Relaxed structures: Pm-3m KTaO3(110) on P21/c Pb2O3(100)

2 cells of KTaO3(110) on 1 of Pb2O3(100), with [1-10] along [010]; the film is strained by +0.5% and −1.8% in the plane and +0.3% along its normal. The learned potential PET-MAD placed the film on the substrate, for up to three pairs of terminations. DFT then relaxed up to 6 Å on each side of the interface, with the rest of the substrate held and the rest of the film rigid, and the same atoms of each slab alone.

The interface (14 K, 90 O, 32 Pb and 14 Ta atoms), relaxed in r2SCAN+rVV10:
150
Lattice="5.6587 0 0 0 7.8235 0 0 0 61.44" pbc="T T F"
Pb 4.217 3.003 6.78
Pb 4.272 6.915 6.779
O 0.538 3.888 6.894
O 2.291 7.802 6.89
O 5.07 1.151 7.993
O 3.422 5.063 7.993
Pb 1.425 0.432 8.676
Pb 1.407 4.344 8.676
O 2.553 2.39 8.837
O 0.28 6.3 8.843
O 5.293 3.634 9.92
O 3.198 7.547 9.919
Pb 4.268 1.659 10.014
Pb 4.219 5.57 10.014
O 0.564 0.9 10.627
O 2.264 4.809 10.628
O 3.547 2.048 11.957
O 4.94 5.96 11.957
Pb 1.359 2.694 12.085
Pb 1.47 6.606 12.085
Pb 4.188 0.368 13.632
Pb 4.3 4.28 13.632
O 0.718 1.014 13.761
O 2.111 4.926 13.761
O 3.346 2.185 15.005
O 5.142 6.097 15.005
Pb 1.439 1.354 15.717
Pb 1.39 5.266 15.717
O 0.381 3.303 15.873
O 2.448 7.215 15.873
O 5.278 0.712 16.803
O 3.211 4.623 16.803
Pb 4.219 2.66 16.959
Pb 4.269 6.572 16.959
O 2.313 1.829 17.672
O 0.516 5.741 17.672
O 4.94 3 18.916
O 3.547 6.912 18.916
Pb 1.47 3.647 19.044
Pb 1.359 7.558 19.044
Pb 4.3 1.32 20.591
Pb 4.188 5.232 20.591
O 2.111 1.966 20.72
O 0.718 5.878 20.72
O 5.142 3.138 21.964
O 3.346 7.049 21.964
Pb 1.39 2.307 22.676
Pb 1.439 6.218 22.676
O 0.381 0.343 22.832
O 2.448 4.255 22.832
O 3.211 1.664 23.762
O 5.278 5.576 23.762
Pb 4.269 3.613 23.918
Pb 4.219 7.524 23.918
O 0.516 2.781 24.63
O 2.313 6.693 24.63
O 4.94 0.041 25.874
O 3.547 3.953 25.874
Pb 1.47 0.687 26.003
Pb 1.359 4.599 26.003
Pb 4.188 2.272 27.55
Pb 4.3 6.184 27.55
O 0.718 2.919 27.679
O 2.111 6.83 27.679
O 5.145 0.165 28.932
O 3.35 4.081 28.933
Pb 1.44 3.252 29.628
Pb 1.396 7.171 29.626
O 2.447 1.288 29.78
O 0.408 5.206 29.86
O 5.274 2.606 30.687
O 3.22 6.515 30.683
Pb 4.264 0.644 30.884
Pb 4.213 4.544 30.9
O 2.308 3.689 31.588
O 0.534 7.667 31.587
O 3.523 0.977 32.807
O 4.926 4.887 32.844
Pb 1.394 5.522 32.838
Pb 1.393 1.594 32.895
K 4.181 2.931 34.47
K 4.028 6.797 34.521
O 1.392 0.018 34.699
O 1.827 4.108 34.787
O 0.801 2.142 36.344
Ta 1.06 0.22 36.51
Ta 1.148 4.138 36.507
O 0.757 6.023 36.474
O 2.51 0.178 37.665
O 5.197 0.191 37.72
O 5.219 4.024 37.74
O 2.502 4.082 37.742
Ta 3.918 0.172 39.166
K 1.071 2.138 39.2
O 3.838 2.12 39.243
Ta 3.954 4.079 39.162
K 1.069 6.04 39.207
O 3.864 6.039 39.212
O 2.434 0.162 40.547
O 5.299 0.171 40.563
O 2.443 4.087 40.569
O 5.304 4.083 40.576
Ta 1.08 0.171 41.988
O 1.08 2.127 41.988
K 3.91 2.127 41.988
Ta 1.08 4.083 41.988
O 1.08 6.039 41.988
K 3.91 6.039 41.988
O 2.495 0.171 43.4
O 5.324 0.171 43.4
O 2.495 4.083 43.4
O 5.324 4.083 43.4
Ta 3.91 0.171 44.812
K 1.08 2.127 44.812
O 3.91 2.127 44.812
Ta 3.91 4.083 44.812
K 1.08 6.039 44.812
O 3.91 6.039 44.812
O 2.495 0.171 46.224
O 5.324 0.171 46.224
O 2.495 4.083 46.224
O 5.324 4.083 46.224
Ta 1.08 0.171 47.635
O 1.08 2.127 47.635
K 3.91 2.127 47.635
Ta 1.08 4.083 47.635
O 1.08 6.039 47.635
K 3.91 6.039 47.635
O 2.495 0.171 49.047
O 5.324 0.171 49.047
O 2.495 4.083 49.047
O 5.324 4.083 49.047
K 1.085 2.127 50.419
O 3.877 2.128 50.423
K 1.085 6.039 50.419
O 3.877 6.04 50.423
Ta 3.969 0.174 50.465
Ta 3.969 4.086 50.465
O 2.39 0.171 51.785
O 2.39 4.083 51.785
O 5.096 0.171 52.006
O 5.096 4.083 52.006
Ta 1.193 0.173 53.18
Ta 1.193 4.085 53.18
O 0.817 2.129 53.292
O 0.817 6.041 53.292
K 3.863 2.128 53.839
K 3.863 6.04 53.839
O 2.273 0.17 54.609
O 2.273 4.082 54.609

The strained slab of Pm-3m KTaO3(110) alone (14 K, 42 O and 14 Ta atoms), relaxed in r2SCAN+rVV10:
70
Lattice="5.6587 0 0 0 7.8235 0 0 0 33.6" pbc="T T F"
O 2.218 0.185 7.017
O 2.218 4.097 7.018
K 3.793 2.141 7.783
K 3.793 6.053 7.783
O 0.746 2.141 8.319
O 0.746 6.053 8.319
Ta 1.135 0.185 8.441
Ta 1.135 4.097 8.441
O 5.02 0.185 9.591
O 5.02 4.097 9.591
O 2.322 0.185 9.845
O 2.322 4.097 9.845
Ta 3.917 0.185 11.147
Ta 3.917 4.097 11.147
K 1.034 2.141 11.193
O 3.825 2.141 11.187
K 1.034 6.053 11.193
O 3.825 6.053 11.187
O 5.3 0.185 12.525
O 5.3 4.097 12.525
O 2.439 0.185 12.579
O 2.439 4.097 12.579
Ta 1.066 0.185 13.976
O 1.066 2.141 13.976
K 3.895 2.141 13.976
Ta 1.066 4.097 13.976
O 1.066 6.053 13.976
K 3.895 6.053 13.976
O 2.48 0.185 15.388
O 5.31 0.185 15.388
O 2.48 4.097 15.388
O 5.31 4.097 15.388
Ta 3.895 0.185 16.8
K 1.066 2.141 16.8
O 3.895 2.141 16.8
Ta 3.895 4.097 16.8
K 1.066 6.053 16.8
O 3.895 6.053 16.8
O 2.48 0.185 18.212
O 5.31 0.185 18.212
O 2.48 4.097 18.212
O 5.31 4.097 18.212
Ta 1.066 0.185 19.624
O 1.066 2.141 19.624
K 3.895 2.141 19.624
Ta 1.066 4.097 19.624
O 1.066 6.053 19.624
K 3.895 6.053 19.624
O 2.48 0.185 21.035
O 5.31 0.185 21.035
O 2.48 4.097 21.035
O 5.31 4.097 21.035
K 1.07 2.141 22.407
O 3.863 2.142 22.412
K 1.07 6.053 22.407
O 3.863 6.054 22.412
Ta 3.954 0.188 22.453
Ta 3.954 4.1 22.453
O 2.375 0.185 23.773
O 2.375 4.097 23.773
O 5.081 0.185 23.994
O 5.081 4.097 23.994
Ta 1.178 0.187 25.168
Ta 1.178 4.099 25.168
O 0.802 2.143 25.28
O 0.802 6.054 25.28
K 3.848 2.142 25.827
K 3.848 6.054 25.827
O 2.259 0.184 26.597
O 2.259 4.096 26.597
